Relaxed point defects in In2AlGa3As6 (P21)

Each is one defect in a periodic cell, named by the atoms that it adds and removes. Nearby atoms may have rearranged, and its site needn't be the most stable one. Unless it was free, the lattice is the bulk crystal's, which may come from another functional.

One interstitial Ga atom (Al4As24Ga13In8, charge +3), loosely relaxed in r2SCAN+rVV10:
49
Lattice="7.0724 -6.7197 -0.0009 7.0724 6.7197 -0.0009 -0.0016 0 12.2431" pbc="T T T"
In 5.773 -0.038 0.008
In 8.288 3.35 0.031
In 8.156 -3.437 0.061
Ga 4.661 -3.376 2.13
Al 2.377 -0.035 2.085
Al 9.451 0.013 2.087
As 9.47 -4.304 2.198
As 4.644 -0.938 2.178
As 11.766 -0.914 2.154
As 9.468 2.447 2.187
Ga 4.702 3.279 2.174
As 5.947 -4.291 3.97
As 8.202 -0.962 3.956
As 1.102 -0.945 3.973
Ga 5.943 -0.061 4.037
As 5.982 2.394 4.006
Ga 8.22 -3.399 4.104
Ga 13.021 -0.005 4.123
Ga 8.23 3.344 4.103
In 4.767 -3.376 6.11
As 4.842 -0.766 6.111
In 2.333 -0.023 6.104
In 9.377 0.002 6.089
As 9.328 2.608 6.131
In 4.716 3.341 6.104
As 9.289 -4.137 6.161
As 11.893 -0.769 6.153
Ga 5.937 -0.022 8.143
Ga 13.063 0.04 8.111
Ga 8.224 -3.371 8.225
As 8.182 -0.933 8.233
As 6.009 2.408 8.168
Ga 8.244 3.358 8.185
As 5.945 -4.269 8.281
As 1.129 -0.918 8.283
As 4.667 -0.901 10.044
Al 4.76 3.256 10.023
As 9.505 -4.261 10.111
Al 4.65 -3.346 10.146
As 11.732 -0.949 10.091
Ga 9.423 0.023 10.075
As 9.462 2.455 10.085
Ga 2.402 -0.002 10.156
As 5.655 -4.093 12.239
Ga 10.718 -2.105 12.192
As 1.368 -0.762 12.232
As 8.374 -0.708 12.21
In 13.051 0.047 12.236
As 5.739 2.61 12.196

One interstitial Ga atom (Al4As24Ga13In8, charge +1), relaxed in r2SCAN+rVV10:
49
Lattice="7.0724 -6.7197 -0.0009 7.0724 6.7197 -0.0009 -0.0016 0 12.2431" pbc="T T T"
As 9.464 -4.21 2.039
Al 2.348 0.005 2.024
Ga 4.72 3.412 2.03
Ga 4.711 -3.333 2.057
As 4.672 -0.871 2.143
As 11.736 -0.862 2.149
Al 9.464 0.034 2.062
As 9.504 2.492 2.144
As 5.951 -4.23 3.955
Ga 8.228 -3.363 4.017
As 8.284 -0.91 3.977
As 1.112 -0.84 3.993
Ga 6.041 -0.038 4.043
Ga 12.974 0.036 4.049
As 5.996 2.497 3.959
Ga 8.293 3.427 4.037
Ga 3.582 1.236 4.15
As 9.315 -4.101 6.12
In 4.767 -3.338 6.115
As 4.832 -0.701 6.123
As 11.922 -0.672 6.134
As 9.305 2.67 6.119
In 9.398 0.047 6.151
In 4.803 3.44 6.169
In 2.213 -0.085 6.307
Ga 8.22 -3.316 8.194
Ga 5.897 0.024 8.198
Ga 12.946 0.052 8.223
Ga 8.222 3.345 8.199
As 5.961 -4.223 8.281
As 8.172 -0.867 8.279
As 5.955 2.468 8.293
As 1.026 -0.93 8.412
As 9.496 -4.237 10.051
As 4.626 -0.879 10.078
As 11.689 -0.873 10.089
As 9.497 2.473 10.07
Al 4.683 -3.329 10.159
Ga 2.366 0.036 10.2
Ga 9.428 0.032 10.169
Al 4.693 3.397 10.162
In 8.24 -3.266 12.134
As 5.747 -4.064 12.216
As 1.282 -0.73 12.234
As 8.363 -0.661 12.24
In 5.837 0.045 12.215
In 12.915 0.036 12.224
As 5.767 2.661 12.218
In 8.297 3.366 12.218

One interstitial Al atom (Al5As24Ga12In8, charge +3), loosely relaxed in r2SCAN+rVV10:
49
Lattice="7.0724 -6.7197 -0.0009 7.0724 6.7197 -0.0009 -0.0016 0 12.2431" pbc="T T T"
As 5.769 -4.112 0.017
As 8.379 -0.758 0.022
In 8.318 3.346 0.004
Al 2.336 -0.095 2.032
Ga 4.792 3.416 1.999
Ga 4.696 -3.372 2.072
As 4.645 -0.916 2.097
As 11.731 -0.883 2.134
Al 9.467 0.009 2.055
As 9.488 2.453 2.173
As 2.529 2.372 2.335
Ga 6.039 -0.086 3.917
As 5.986 2.472 3.94
As 5.94 -4.248 3.963
As 1.07 -0.913 3.96
As 8.279 -0.903 3.98
Ga 12.956 0.017 4.026
Ga 8.174 -3.331 4.09
Ga 8.348 3.368 4.109
Al 3.734 1.409 4.403
As 4.764 -0.621 6.01
As 9.346 -4.102 6.116
In 4.747 -3.314 6.088
As 11.914 -0.651 6.114
In 2.088 -0.131 6.245
In 9.385 0.018 6.173
As 9.319 2.636 6.184
In 4.882 3.503 6.24
Ga 5.875 0.002 8.147
As 5.971 -4.222 8.242
Ga 12.936 0.049 8.206
Ga 8.242 -3.369 8.311
As 8.152 -0.923 8.265
As 5.995 2.44 8.316
Ga 8.263 3.332 8.26
As 1.033 -0.932 8.416
As 4.64 -0.93 10.032
As 9.552 -4.293 10.137
As 11.687 -0.897 10.067
As 9.523 2.418 10.12
Al 4.723 -3.376 10.167
Ga 2.402 -0.013 10.212
Ga 9.418 -0.035 10.174
Al 4.73 3.384 10.175
In 8.264 -3.362 12.207
As 1.275 -0.757 12.225
In 5.851 -0.015 12.174
In 12.906 -0.007 12.208
As 5.802 2.604 12.21

One interstitial Al atom (Al5As24Ga12In8, charge +1), relaxed in r2SCAN+rVV10:
49
Lattice="7.0724 -6.7197 -0.0009 7.0724 6.7197 -0.0009 -0.0016 0 12.2431" pbc="T T T"
As 1.264 -0.753 0.009
As 9.45 -4.256 2.05
Ga 4.679 -3.37 2.047
Ga 4.691 3.388 2.013
As 4.641 -0.904 2.133
As 11.711 -0.887 2.139
Al 2.331 -0.024 2.054
Al 9.439 0.009 2.052
As 9.465 2.465 2.144
As 5.926 -4.253 3.948
Ga 8.208 -3.391 4.009
As 1.08 -0.876 3.998
As 8.269 -0.939 3.972
Ga 6.019 -0.085 4.015
Ga 12.946 0.012 4.042
As 5.926 2.451 3.957
Ga 8.24 3.385 4.039
Al 3.569 1.219 4.18
As 9.307 -4.157 6.094
In 4.733 -3.356 6.104
As 4.782 -0.707 6.091
As 11.889 -0.693 6.126
As 9.269 2.649 6.122
In 9.366 0.027 6.151
In 4.782 3.424 6.182
In 2.156 -0.141 6.322
Ga 8.193 -3.358 8.177
Ga 5.861 -0.009 8.178
Ga 12.902 0.028 8.22
Ga 8.188 3.319 8.207
As 5.927 -4.249 8.272
As 8.138 -0.904 8.267
As 5.926 2.434 8.296
As 8.052 5.762 8.443
As 9.459 -4.261 10.05
As 4.594 -0.906 10.065
As 11.653 -0.899 10.087
As 9.467 2.44 10.068
Al 4.652 -3.357 10.152
Ga 2.34 0.015 10.216
Ga 9.388 -0.002 10.164
Al 4.656 3.371 10.156
In 8.213 -3.295 12.148
As 5.717 -4.096 12.204
As 8.33 -0.688 12.237
In 5.805 0.017 12.203
In 12.895 0.007 12.214
As 5.738 2.634 12.206
In 8.269 3.344 12.213

One interstitial Al atom (Al5As24Ga12In8, charge +2, atomic moments summing to 0.5 μB), loosely relaxed in r2SCAN+rVV10:
49
Lattice="7.0724 -6.7197 -0.0009 7.0724 6.7197 -0.0009 -0.0016 0 12.2431" pbc="T T T"
As 1.298 -0.749 0.014
As 8.375 -0.72 0.015
Ga 4.749 3.404 2.011
Ga 4.704 -3.363 2.067
As 4.665 -0.898 2.137
Al 2.359 -0.043 2.063
Al 9.473 0.006 2.061
As 9.515 -4.272 2.152
As 11.744 -0.883 2.152
As 9.496 2.458 2.159
As 5.947 -4.251 3.963
Ga 8.203 -3.357 4.042
As 1.103 -0.888 3.997
As 8.293 -0.918 3.987
Ga 6.045 -0.088 3.997
Ga 12.975 0.015 4.048
As 5.965 2.459 3.958
Ga 8.319 3.38 4.072
Al 3.653 1.338 4.268
As 9.35 -4.138 6.092
In 4.759 -3.336 6.106
As 4.804 -0.675 6.079
As 11.927 -0.676 6.135
In 9.401 0.022 6.169
As 9.308 2.642 6.155
In 4.85 3.457 6.222
In 2.167 -0.147 6.299
Ga 8.237 -3.363 8.243
Ga 5.894 -0.017 8.182
Ga 12.951 0.034 8.227
Ga 8.243 3.32 8.241
As 5.969 -4.24 8.261
As 8.175 -0.914 8.273
As 5.98 2.428 8.317
As 1.035 -0.95 8.44
As 9.521 -4.277 10.09
As 4.642 -0.92 10.071
As 11.695 -0.896 10.091
As 9.516 2.428 10.099
Al 4.708 -3.367 10.167
Ga 2.396 -0.001 10.226
Ga 9.425 -0.019 10.179
Al 4.709 3.378 10.173
As 5.759 -4.098 12.24
In 8.257 -3.325 12.181
In 5.852 0.004 12.208
In 12.926 0.005 12.226
As 5.787 2.622 12.218
In 8.311 3.351 12.233

One interstitial In atom (Al4As24Ga12In9, charge +3), relaxed in r2SCAN+rVV10:
49
Lattice="7.0724 -6.7197 -0.0009 7.0724 6.7197 -0.0009 -0.0016 0 12.2431" pbc="T T T"
As 5.79 -4.101 0.039
As 8.408 -0.67 0.014
In 8.296 3.345 0.01
As 1.315 -0.714 0.054
In 7.118 -5.541 1.97
Ga 4.656 -3.34 2.114
Al 2.579 -0.073 2.118
Al 9.445 0.023 2.096
Ga 4.835 3.373 2.072
As 9.545 -4.253 2.199
As 4.803 -0.918 2.173
As 11.726 -0.894 2.188
As 9.486 2.474 2.17
As 5.962 -4.241 4.034
As 1.126 -0.877 3.987
As 8.227 -0.878 3.993
As 5.968 2.455 4.001
Ga 8.23 3.364 4.044
Ga 8.302 -3.306 4.149
Ga 5.966 0 4.099
Ga 12.897 -0.078 4.224
As 4.841 -0.713 6.13
As 9.284 2.642 6.117
As 9.331 -4.088 6.181
As 11.86 -0.778 6.236
In 2.32 0.024 6.177
In 9.356 0.023 6.165
In 4.781 3.32 6.162
In 4.69 -3.299 6.259
Ga 8.248 -3.329 8.215
Ga 5.886 -0.019 8.219
Ga 13.044 0.024 8.193
Ga 8.228 3.35 8.199
As 5.995 -4.264 8.296
As 1.122 -0.923 8.305
As 8.151 -0.89 8.295
As 5.978 2.426 8.297
As 11.631 -0.949 9.936
As 9.505 -4.283 10.072
Al 4.698 -3.369 10.139
As 4.638 -0.92 10.12
As 9.499 2.481 10.097
Ga 2.364 -0.004 10.186
Ga 9.394 0.041 10.159
Al 4.701 3.322 10.151
In 12.772 -0.174 12.064
In 8.39 -3.256 12.183
In 5.882 0.014 12.217
As 5.773 2.637 12.224

One interstitial In atom (Al4As24Ga12In9, charge +1), relaxed in r2SCAN+rVV10:
49
Lattice="7.0724 -6.7197 -0.0009 7.0724 6.7197 -0.0009 -0.0016 0 12.2431" pbc="T T T"
In 7.042 4.521 1.966
As 9.351 -4.301 2.135
Ga 4.699 -3.339 2.071
Al 2.365 -0.034 2.096
Al 9.358 0.043 2.078
As 9.487 2.487 2.127
Ga 4.522 3.281 2.074
As 4.644 -0.891 2.16
As 11.639 -0.861 2.165
As 5.927 -4.232 3.974
As 8.157 -0.889 3.976
As 5.933 2.445 3.983
Ga 8.197 -3.344 4.053
As 1.164 -0.861 4.118
Ga 5.882 -0.016 4.072
Ga 12.966 0.039 4.101
Ga 8.3 3.31 4.172
As 9.318 -4.036 6.105
In 4.779 -3.338 6.149
As 11.913 -0.721 6.148
In 9.385 -0.042 6.136
In 4.772 3.388 6.134
As 4.851 -0.726 6.16
As 9.358 2.578 6.177
In 2.371 0.084 6.251
Ga 8.255 -3.35 8.171
Ga 5.943 0.015 8.196
Ga 12.988 0.02 8.199
Ga 8.225 3.376 8.163
As 6.003 -4.258 8.268
As 1.104 -0.897 8.308
As 8.184 -0.916 8.278
As 5.973 2.46 8.271
As 9.595 2.38 9.909
As 4.635 -0.898 10.039
As 9.51 -4.23 10.06
Al 4.736 -3.34 10.121
As 11.73 -0.916 10.068
Ga 9.455 -0.056 10.147
Ga 2.401 0.054 10.128
Al 4.716 3.36 10.153
In 8.405 3.236 11.998
As 5.742 -4.042 12.225
In 8.271 -3.333 12.19
As 1.327 -0.735 12.183
As 8.364 -0.709 12.228
In 5.819 -0.037 12.216
In 12.887 0.071 12.191
As 5.751 2.595 12.219

One interstitial In atom (Al4As24Ga12In9, charge +2, atomic moments summing to 0.6 μB), relaxed in r2SCAN+rVV10:
49
Lattice="7.0724 -6.7197 -0.0009 7.0724 6.7197 -0.0009 -0.0016 0 12.2431" pbc="T T T"
As 5.765 2.624 0.001
In 7.034 4.499 1.955
As 9.34 -4.288 2.134
Ga 4.707 -3.329 2.073
Al 2.393 -0.011 2.09
Al 9.365 0.031 2.06
As 9.494 2.486 2.131
Ga 4.5 3.279 2.09
As 4.66 -0.882 2.164
As 11.673 -0.866 2.178
As 5.924 -4.23 3.973
As 8.181 -0.891 3.97
As 5.938 2.463 3.979
Ga 8.19 -3.339 4.058
As 1.144 -0.874 4.062
Ga 5.913 -0.007 4.057
Ga 12.955 0.049 4.123
Ga 8.313 3.294 4.18
As 9.311 -4.059 6.096
In 4.786 -3.331 6.145
As 4.861 -0.718 6.134
In 9.382 -0.042 6.137
In 4.762 3.386 6.144
As 11.906 -0.725 6.159
In 2.378 0.067 6.241
As 9.362 2.578 6.185
Ga 8.258 -3.373 8.176
Ga 5.931 0.008 8.195
Ga 12.979 0.032 8.201
Ga 8.2 3.371 8.156
As 5.998 -4.251 8.27
As 1.089 -0.904 8.29
As 8.175 -0.93 8.27
As 5.959 2.452 8.278
As 9.592 2.388 9.898
As 9.507 -4.256 10.078
Al 4.74 -3.331 10.129
As 4.643 -0.885 10.069
As 11.719 -0.911 10.064
Ga 9.444 -0.052 10.13
Ga 2.392 0.025 10.114
Al 4.711 3.364 10.16
In 8.436 3.227 11.999
As 5.738 -4.036 12.231
In 8.263 -3.329 12.184
As 1.305 -0.739 12.221
As 8.375 -0.709 12.216
In 5.844 -0.02 12.237
In 12.868 0.088 12.177

Ga in place of one As atom (Al4As23Ga13In8, charge -1, atomic moments summing to 0.6 μB), relaxed in r2SCAN+rVV10:
48
Lattice="7.0724 -6.7197 -0.0009 7.0724 6.7197 -0.0009 -0.0016 0 12.2431" pbc="T T T"
In 12.967 0.022 0.005
As 5.812 2.614 0.028
In 8.331 3.336 0.022
As 9.499 -4.269 2.129
Ga 4.737 -3.359 2.064
As 4.653 -0.901 2.15
As 11.73 -0.916 2.143
Al 2.371 -0.008 2.053
Al 9.458 -0.002 2.068
Ga 4.71 3.335 2.079
As 9.535 2.451 2.184
As 5.96 -4.262 3.968
Ga 8.244 -3.373 4.024
As 1.116 -0.89 3.965
As 8.185 -0.911 3.95
Ga 5.914 -0.002 4.045
Ga 12.975 -0.011 4.045
As 5.955 2.461 3.985
Ga 8.224 3.373 4.043
As 9.259 -4.073 6.116
In 4.721 -3.343 6.107
As 4.827 -0.715 6.116
As 11.905 -0.74 6.12
In 2.291 0.02 6.145
In 9.379 -0.004 6.111
As 9.275 2.616 6.101
In 4.722 3.348 6.139
As 5.936 -4.266 8.218
Ga 5.892 0.015 8.206
Ga 13.005 0.003 8.178
Ga 8.184 3.326 8.177
Ga 8.216 -3.36 8.252
As 1.108 -0.953 8.279
As 8.16 -0.883 8.253
As 5.892 2.468 8.323
Ga 9.536 -4.316 9.991
As 4.64 -0.968 10.065
As 11.74 -0.858 10.093
Ga 2.381 0.034 10.141
Ga 9.439 0.014 10.142
As 9.49 2.462 10.071
Al 4.72 -3.412 10.152
Al 4.683 3.416 10.27
As 5.832 -4.076 12.233
In 8.402 -3.311 12.159
As 1.327 -0.77 12.232
As 8.376 -0.687 12.237
In 5.827 -0.015 12.201

Al in place of one As atom (Al5As23Ga12In8, charge -1, atomic moments summing to 0.5 μB), relaxed in r2SCAN+rVV10:
48
Lattice="7.0724 -6.7197 -0.0009 7.0724 6.7197 -0.0009 -0.0016 0 12.2431" pbc="T T T"
As 8.374 -0.671 0
In 12.973 0.026 0.014
As 5.82 2.609 0.041
In 8.339 3.322 0.029
As 9.5 -4.272 2.131
Ga 4.735 -3.358 2.066
As 11.727 -0.915 2.143
Al 2.368 -0.011 2.052
Al 9.456 0.001 2.074
Ga 4.708 3.337 2.084
As 4.651 -0.9 2.153
As 9.538 2.45 2.195
As 8.181 -0.915 3.948
As 5.96 -4.261 3.967
Ga 8.243 -3.377 4.015
As 1.111 -0.886 3.965
Ga 5.912 -0.001 4.047
Ga 12.971 -0.009 4.046
As 5.953 2.462 3.987
Ga 8.218 3.378 4.042
As 9.253 -4.071 6.103
In 4.716 -3.339 6.099
As 4.822 -0.712 6.117
As 11.903 -0.741 6.12
In 2.286 0.021 6.146
In 9.379 -0.003 6.102
As 9.275 2.615 6.091
In 4.716 3.349 6.139
As 5.936 -4.264 8.206
Ga 8.207 -3.337 8.221
As 8.157 -0.868 8.245
Ga 5.886 0.015 8.208
Ga 13.01 0.005 8.172
Ga 8.188 3.312 8.167
As 1.105 -0.969 8.275
As 5.891 2.469 8.323
Al 9.522 -4.322 9.991
As 4.651 -0.987 10.066
As 11.744 -0.836 10.094
Ga 2.387 -0.012 10.143
Ga 9.434 0.015 10.143
As 9.493 2.462 10.07
Al 4.729 -3.427 10.151
Al 4.733 3.448 10.283
As 5.837 -4.073 12.24
In 8.402 -3.289 12.183
As 1.326 -0.787 12.236
In 5.82 -0.019 12.203

In in place of one As atom (Al4As23Ga12In9, charge -2), loosely relaxed in r2SCAN+rVV10:
48
Lattice="7.0724 -6.7197 -0.0009 7.0724 6.7197 -0.0009 -0.0016 0 12.2431" pbc="T T T"
As 5.757 -4.073 0.042
As 1.318 -0.834 0.032
As 8.356 -0.675 0.023
In 12.98 0.034 0.022
As 5.814 2.631 0.012
In 8.332 3.279 0.041
As 9.472 -4.261 2.11
Ga 4.689 -3.35 2.084
As 11.711 -0.91 2.145
Al 2.356 0.005 2.068
Al 9.434 0.005 2.083
Ga 4.681 3.338 2.055
As 4.639 -0.887 2.161
As 9.509 2.45 2.22
As 5.97 -4.257 3.949
Ga 8.264 -3.39 3.995
As 1.107 -0.872 3.987
As 8.171 -0.918 3.958
Ga 12.958 -0.006 4.05
As 5.928 2.476 3.977
Ga 8.19 3.389 4.044
Ga 5.905 0.013 4.055
As 9.249 -4.058 6.08
In 4.749 -3.338 6.084
As 4.824 -0.704 6.129
As 11.907 -0.74 6.134
In 9.383 0.006 6.104
As 9.319 2.622 6.051
In 2.284 0.036 6.177
In 4.714 3.343 6.155
Ga 8.257 3.286 8.124
As 5.945 -4.249 8.2
Ga 8.217 -3.307 8.176
As 8.16 -0.846 8.246
Ga 5.882 0.018 8.226
Ga 13.024 0.021 8.184
As 1.108 -0.995 8.283
As 5.988 2.467 8.281
In 9.587 -4.309 10
As 4.655 -1.005 10.082
As 11.767 -0.826 10.098
As 9.505 2.448 10.07
Al 4.74 -3.444 10.16
Ga 2.366 -0.076 10.182
Ga 9.44 -0.007 10.169
Al 4.807 3.449 10.186
In 8.311 -3.325 12.148
In 5.818 0.004 12.209

In in place of one As atom (Al4As23Ga12In9, charge -1, atomic moments summing to 0.5 μB), relaxed in r2SCAN+rVV10:
48
Lattice="7.0724 -6.7197 -0.0009 7.0724 6.7197 -0.0009 -0.0016 0 12.2431" pbc="T T T"
As 5.818 -4.077 0.01
In 8.349 -3.241 0.002
As 1.322 -0.82 0.01
As 8.365 -0.634 0.007
In 12.982 0.026 0.025
As 5.833 2.613 0.049
In 8.353 3.289 0.046
As 9.502 -4.276 2.129
Ga 4.728 -3.35 2.074
As 11.723 -0.913 2.145
Al 2.366 -0.013 2.053
Al 9.454 0.006 2.084
Ga 4.705 3.341 2.081
As 4.65 -0.894 2.157
As 9.543 2.449 2.218
As 8.176 -0.921 3.948
As 5.963 -4.259 3.963
Ga 8.247 -3.383 4.007
As 1.107 -0.879 3.968
Ga 12.967 -0.006 4.046
As 5.945 2.467 3.987
Ga 8.206 3.388 4.041
Ga 5.912 0.006 4.051
As 9.252 -4.068 6.095
In 4.711 -3.333 6.084
As 4.822 -0.707 6.118
As 11.904 -0.74 6.12
In 9.382 0.001 6.091
As 9.28 2.613 6.072
In 4.716 3.353 6.141
In 2.286 0.023 6.151
Ga 8.2 3.286 8.146
As 5.92 -4.265 8.186
Ga 8.161 -3.299 8.162
As 8.153 -0.844 8.235
Ga 5.876 0.017 8.213
Ga 13.021 0.008 8.165
As 1.102 -0.997 8.261
As 5.905 2.468 8.315
In 9.556 -4.326 9.996
Al 4.734 -3.448 10.149
As 4.665 -1.013 10.069
As 11.76 -0.814 10.095
Ga 9.439 0.011 10.142
As 9.494 2.457 10.066
Ga 2.38 -0.112 10.151
Al 4.813 3.481 10.277
In 5.804 -0.01 12.203

As in place of one Al atom (Al7As49Ga24In16, charge +2), relaxed in r2SCAN+rVV10:
96
Lattice="-7.0708 0 -12.2421 7.074 0 -12.244 7.0724 -13.4394 -0.0009" pbc="T T T"
Ga 4.697 -10.052 -22.409
Al 2.362 -6.747 -22.415
As 4.642 -7.605 -22.334
As 2.444 -4.28 -22.325
Ga 5.861 -13.391 -20.466
As 5.942 -10.953 -20.513
As 1.106 -0.892 -20.499
Ga 1.182 -3.41 -20.445
As 2.249 -10.808 -18.36
As 4.828 -7.424 -18.364
In 2.306 -6.701 -18.367
As 2.248 -4.067 -18.359
In 4.775 -3.372 -18.353
As -2.216 -0.737 -18.38
In 9.43 -13.389 -18.32
In 4.756 -10.045 -18.344
Ga 5.912 -13.416 -16.311
Ga 1.164 -10.064 -16.307
Ga 8.234 -10.065 -16.282
Ga -1.17 -6.717 -16.289
Ga 5.906 -6.714 -16.294
Ga 1.163 -3.363 -16.289
As 5.969 -10.967 -16.206
As 1.105 -7.608 -16.217
As 8.177 -7.61 -16.214
As -1.101 -4.261 -16.202
As 5.973 -4.259 -16.198
As 1.106 -0.9 -16.218
As 2.447 -10.955 -14.415
As 9.505 -10.975 -14.405
As 4.636 -7.604 -14.406
As 2.435 -4.26 -14.403
As -2.423 -0.909 -14.424
As 4.649 -0.899 -14.398
Ga 2.415 -13.394 -14.324
Ga 9.433 -13.43 -14.32
Al 4.718 -10.052 -14.318
Ga 2.359 -6.719 -14.325
Al -2.359 -3.369 -14.311
Al 4.71 -3.364 -14.312
In 5.862 -13.399 -12.309
As 5.798 -10.787 -12.255
In 1.195 -10.062 -12.303
In 12.853 -13.399 -12.218
As -1.313 -10.786 -12.236
In 8.325 -10.059 -12.245
As 1.294 -7.441 -12.245
As 8.363 -7.434 -12.249
In -1.233 -6.712 -12.248
In 5.838 -6.723 -12.245
As -1.282 -4.074 -12.24
As 5.769 -4.084 -12.234
In 1.245 -3.363 -12.238
In 8.304 -3.433 -12.238
As -5.795 -0.745 -12.238
As 1.295 -0.731 -12.239
As 2.368 -13.431 -10.17
Al 9.415 -13.425 -10.165
Ga 4.78 -10.093 -10.166
Al 2.362 -6.732 -10.172
Ga -2.364 -3.413 -10.164
Ga 4.705 -3.371 -10.161
As 9.506 -10.972 -10.081
As 2.43 -10.938 -10.094
As 4.631 -7.635 -10.086
As 2.435 -4.273 -10.077
As -2.401 -0.895 -10.092
As 4.613 -0.91 -10.078
As 1.106 -7.63 -8.283
As 8.176 -7.615 -8.274
As -1.098 -4.261 -8.264
As 5.966 -4.26 -8.274
As 1.077 -0.9 -8.281
As 5.979 -10.956 -8.244
Ga 8.261 -10.067 -8.184
Ga -1.172 -6.73 -8.194
Ga 5.905 -6.732 -8.193
Ga 1.171 -3.36 -8.191
Ga 5.897 -13.394 -8.134
Ga 1.132 -10.087 -8.137
In 9.382 -13.435 -6.114
As 2.258 -10.781 -6.104
In 4.775 -10.031 -6.102
As 4.825 -7.416 -6.12
In 2.301 -6.712 -6.122
As 2.24 -4.081 -6.121
In 4.765 -3.37 -6.114
As -2.229 -0.741 -6.096
Ga 1.163 -3.362 -4.05
Ga 5.916 -13.415 -4.037
As 5.971 -10.965 -3.958
As 1.112 -0.899 -3.93
As 4.632 -7.612 -2.159
As 2.438 -4.256 -2.167
Al 4.697 -10.067 -2.078
Ga 2.358 -6.718 -2.079

As in place of one Ga atom (Al8As49Ga23In16, charge +2), relaxed in r2SCAN+rVV10:
96
Lattice="-7.0708 0 -12.2421 7.074 0 -12.244 7.0724 -13.4394 -0.0009" pbc="T T T"
Ga 4.702 -10.065 -22.398
Al 2.37 -6.718 -22.42
As 4.642 -7.612 -22.329
As 2.44 -4.261 -22.318
As 5.967 -10.975 -20.52
As 1.113 -0.902 -20.516
Ga 5.903 -13.432 -20.432
Ga 1.165 -3.364 -20.438
As 2.261 -10.784 -18.382
In 4.787 -10.056 -18.367
As 4.826 -7.434 -18.367
In 2.302 -6.719 -18.366
As 2.232 -4.082 -18.362
In 4.766 -3.43 -18.36
As -2.244 -0.73 -18.355
In 9.315 -13.394 -18.343
Ga 5.887 -13.42 -16.288
Ga 1.234 -10.091 -16.297
Ga 8.226 -10.06 -16.294
Ga -1.177 -6.723 -16.289
Ga 5.901 -6.746 -16.294
Ga 1.165 -3.375 -16.29
As 5.965 -10.97 -16.206
As 1.091 -7.631 -16.216
As 8.178 -7.61 -16.22
As -1.105 -4.268 -16.201
As 5.972 -4.279 -16.207
As 1.081 -0.913 -16.21
Ga 9.384 -13.391 -14.352
As 2.44 -10.957 -14.375
As 9.481 -10.956 -14.398
As 4.635 -7.619 -14.4
As 2.432 -4.26 -14.403
As -2.461 -0.9 -14.409
As 4.635 -0.888 -14.383
Ga 2.355 -13.392 -14.266
Al 4.724 -10.073 -14.305
Ga 2.36 -6.728 -14.325
Al -2.364 -3.362 -14.312
Al 4.717 -3.408 -14.325
As 1.316 -0.742 -12.265
In 12.967 -13.393 -12.197
As -1.28 -10.785 -12.223
As 5.781 -10.811 -12.237
In 8.29 -10.051 -12.224
In 1.238 -10.037 -12.222
As 1.293 -7.42 -12.246
As 8.365 -7.428 -12.249
In -1.234 -6.719 -12.246
In 5.841 -6.707 -12.248
As -1.301 -4.085 -12.239
As 5.778 -4.07 -12.239
In 1.226 -3.377 -12.237
In 8.307 -3.377 -12.234
As -5.76 -0.743 -12.223
In -1.227 0.001 -12.238
Al 2.379 -13.426 -10.156
Al 9.445 -13.426 -10.194
Ga 4.704 -10.065 -10.179
Al 2.367 -6.721 -10.171
Ga -2.366 -3.36 -10.165
Ga 4.704 -3.361 -10.164
As 2.437 -10.973 -10.077
As 9.506 -10.973 -10.083
As 4.642 -7.612 -10.091
As 2.437 -4.264 -10.081
As 4.642 -0.901 -10.091
As -2.421 -0.899 -10.047
As 5.983 -10.957 -8.29
As 1.101 -7.611 -8.28
As 8.176 -7.598 -8.284
As -1.101 -4.258 -8.282
As 5.964 -4.261 -8.277
As 1.117 -0.909 -8.301
Ga 5.958 -13.399 -8.201
Ga 1.156 -10.064 -8.203
Ga 8.249 -10.044 -8.202
Ga -1.17 -6.722 -8.193
Ga 5.9 -6.723 -8.197
Ga 1.17 -3.368 -8.195
In 9.395 -13.394 -6.187
In 4.729 -10.059 -6.185
As 2.223 -10.784 -6.12
As 4.826 -7.44 -6.119
In 2.301 -6.71 -6.127
As 2.254 -4.075 -6.128
In 4.779 -3.36 -6.119
As -2.262 -0.744 -6.12
As 5.903 -13.436 -4.054
Ga 1.163 -3.423 -4.056
As 5.964 -10.947 -3.983
As 1.133 -0.901 -3.979
As 4.636 -7.639 -2.165
As 2.436 -4.261 -2.152
Ga 2.356 -6.728 -2.082
Al 4.677 -10.097 -2.024
